Relaxed surfaces of MnN (P63mc)

Miller indices refer to the conventional cell with roughly a = 3.2 Å, c = 5.2 Å. A slab's termination, or an adsorbate's site, needn't be the most stable one. Unless it was free, the lattice is the bulk crystal's, which may come from another functional.

A (0001) slab (8 Mn and 8 N atoms), relaxed in r2SCAN with the first 8 atoms held:
16
Lattice="3.0693 0 0 0 5.4999 0 0 0 22.7261" pbc="T T F"
N 0 2.126 9.632
N 1.535 4.876 9.632
Mn 1.535 1.223 10.376
Mn 0 3.973 10.376
N 1.535 1.249 12.35
N 0 3.999 12.35
Mn 0 2.193 12.946
Mn 1.535 4.943 12.946
N 1.535 1.187 7.373
N 0 3.937 7.373
Mn 0 2.114 7.783
Mn 1.535 4.864 7.783
N 0 2.076 14.985
N 1.535 4.826 14.985
Mn 1.535 1.134 15.478
Mn 0 3.884 15.478

A (10-10) slab (16 Mn and 16 N atoms), relaxed in r2SCAN with the first 16 atoms held:
32
Lattice="6.0036 0 0 -2.8751 5.4664 0 0 0 23.2326" pbc="T T F"
N 3.16 1.596 9.847
Mn 1.568 2.633 9.82
N -1.279 4.33 9.847
Mn 3.133 5.366 9.82
N 0.281 1.553 10.71
Mn 4.583 2.553 10.733
N 1.845 4.286 10.71
Mn 0.144 5.286 10.733
N 2.38 0.138 12.527
Mn 0.789 1.174 12.5
N 3.945 2.871 12.527
Mn 2.353 3.907 12.5
N 5.505 0.094 13.39
Mn 3.804 1.094 13.413
N 1.066 2.827 13.39
Mn -0.636 3.827 13.413
N 2.365 0.196 7.377
Mn 0.727 1.142 7.433
N 3.93 2.93 7.377
Mn 2.292 3.876 7.433
N 5.136 0.256 7.991
N 0.696 2.989 7.991
Mn 3.629 1.282 8.078
Mn -0.811 4.015 8.078
N 3.113 1.663 15.22
Mn 1.508 2.581 15.18
N -1.327 4.396 15.22
Mn 3.072 5.314 15.18
Mn -1.274 2.563 15.767
Mn 0.29 5.296 15.767
N 0.281 1.501 15.909
N 1.845 4.235 15.909

A (10-11) slab (24 Mn and 24 N atoms, net moment 5 μB), relaxed in r2SCAN with the first 20 atoms held:
48
Lattice="6.0036 0 0 1.5692 5.9347 0 0 0 29.0898" pbc="T T F"
Mn 4.689 0.348 12.077
Mn 5.473 3.315 12.077
Mn 2.458 2.525 12.541
Mn 3.243 5.492 12.541
N 3.097 0.769 13.024
N 3.882 3.736 13.024
N 5.976 0.007 13.435
N 6.761 2.975 13.435
Mn 6.253 1.521 14.545
Mn 7.038 4.489 14.545
Mn 3.238 0.731 15.01
Mn 4.023 3.699 15.01
N 4.661 1.942 15.493
N 5.446 4.91 15.493
N 1.537 1.181 15.903
N 2.321 4.148 15.903
Mn 1.814 2.695 17.013
Mn 2.598 5.663 17.013
Mn 4.802 1.905 17.478
Mn 5.587 4.872 17.478
Mn 5.834 3.19 7.897
Mn 5.323 0.176 8.048
Mn 2.401 2.542 8.007
N 0.656 1.571 8.093
N 1.312 4.235 8.112
N 4.065 3.558 8.335
N 3.544 0.886 8.425
Mn 4.586 5.165 9.41
Mn 4.099 2.196 9.673
Mn 0.954 1.362 10.151
Mn 1.6 4.306 10.178
N 2.38 2.579 10.547
N 3.017 5.534 10.546
N 5.871 4.847 10.93
N 5.295 1.729 11.033
N 5.455 0.148 17.969
N 6.236 3.11 18.017
N 3.087 2.304 18.409
N 3.905 5.372 18.391
Mn 2.66 0.876 19.485
Mn 3.353 3.877 19.611
Mn 5.662 0.184 19.797
Mn 6.443 2.982 19.824
N 0.996 1.319 20.206
N 1.505 4.378 20.37
N 4.076 0.582 20.569
N 4.939 3.34 20.626
Mn 5.734 4.829 21.358

A (10-13) slab (16 Mn and 16 N atoms, net moment 4.8 μB), relaxed in r2SCAN with the first 12 atoms held:
32
Lattice="3.0693 0 0 -1.5347 9.5959 0 0 0 26.0455" pbc="T T F"
Mn 0 3.477 11.139
N 1.535 0.243 11.306
Mn 1.535 8.676 11.441
N 0 5.317 11.619
Mn 1.535 5.786 12.632
N 0 2.553 12.799
Mn 1.535 1.39 12.934
N 1.535 7.627 13.112
Mn 0 8.095 14.125
N 1.535 4.862 14.292
Mn 0 3.699 14.427
N 1.535 0.34 14.605
N 0 8.497 7.394
Mn 1.535 9.016 8.101
N 0 5.47 8.749
Mn 0 7.202 8.839
N 0 1.054 8.896
N 1.535 7.894 9.592
Mn 1.535 1.392 9.804
Mn 1.535 5.179 9.819
N 1.535 3.217 10.107
Mn 0 0.778 15.654
N 0 7.026 15.738
Mn 1.535 5.907 15.923
N 0 2.665 16.211
Mn 1.535 3.201 17.18
Mn 0 8.248 17.177
N 1.535 9.28 17.408
N 1.535 4.999 17.725
Mn 0 1.192 18.429
Mn 0 5.814 18.357
N 1.535 2.129 18.685
